Relaxed surfaces of As2Se3 (P21/c)

Miller indices refer to the conventional cell with roughly a = 4.3 Å, b = 9.9 Å, c = 12.8 Å, beta = 109.1°. A slab's termination, or an adsorbate's site, needn't be the most stable one. Unless it was free, the lattice is the bulk crystal's, which may come from another functional.

A (010) slab (16 As and 24 Se atoms), relaxed in r2SCAN+D4:
40
Lattice="4.3746 0 0 -0.112 12.0639 0 0 0 32.1611" pbc="T T F"
Se 4.149 7.904 6.994
Se 4.193 1.147 7.168
As 2.637 6.198 7.801
As 2.651 2.838 7.965
Se 1.784 10.584 8.054
Se 4.034 4.559 8.981
As 0.394 8.876 9.094
As 0.505 0.132 9.221
Se 1.958 7.199 9.86
Se 2.013 1.857 10.057
Se 2.233 10.208 11.987
Se 2.292 4.857 12.259
As 3.742 11.925 12.811
As 3.863 3.192 13.028
Se 0.225 7.5 13.099
Se 2.468 1.467 14.027
As 1.618 9.228 14.099
As 1.615 5.89 14.307
Se 0.048 10.897 14.86
Se 0.104 4.175 15.138
Se 4.158 7.889 17.023
Se 4.215 1.166 17.301
As 2.647 6.174 17.854
As 2.644 2.836 18.062
Se 1.795 10.597 18.134
Se 4.037 4.564 19.062
As 0.4 8.872 19.133
As 0.521 0.139 19.35
Se 1.97 7.207 19.902
Se 2.03 1.856 20.174
Se 2.25 10.207 22.104
Se 2.304 4.865 22.301
As 3.757 11.932 22.941
As 3.869 3.188 23.067
Se 0.229 7.505 23.18
Se 2.478 1.48 24.107
As 1.611 9.226 24.196
As 1.625 5.865 24.36
Se 0.069 10.917 24.993
Se 0.113 4.16 25.167
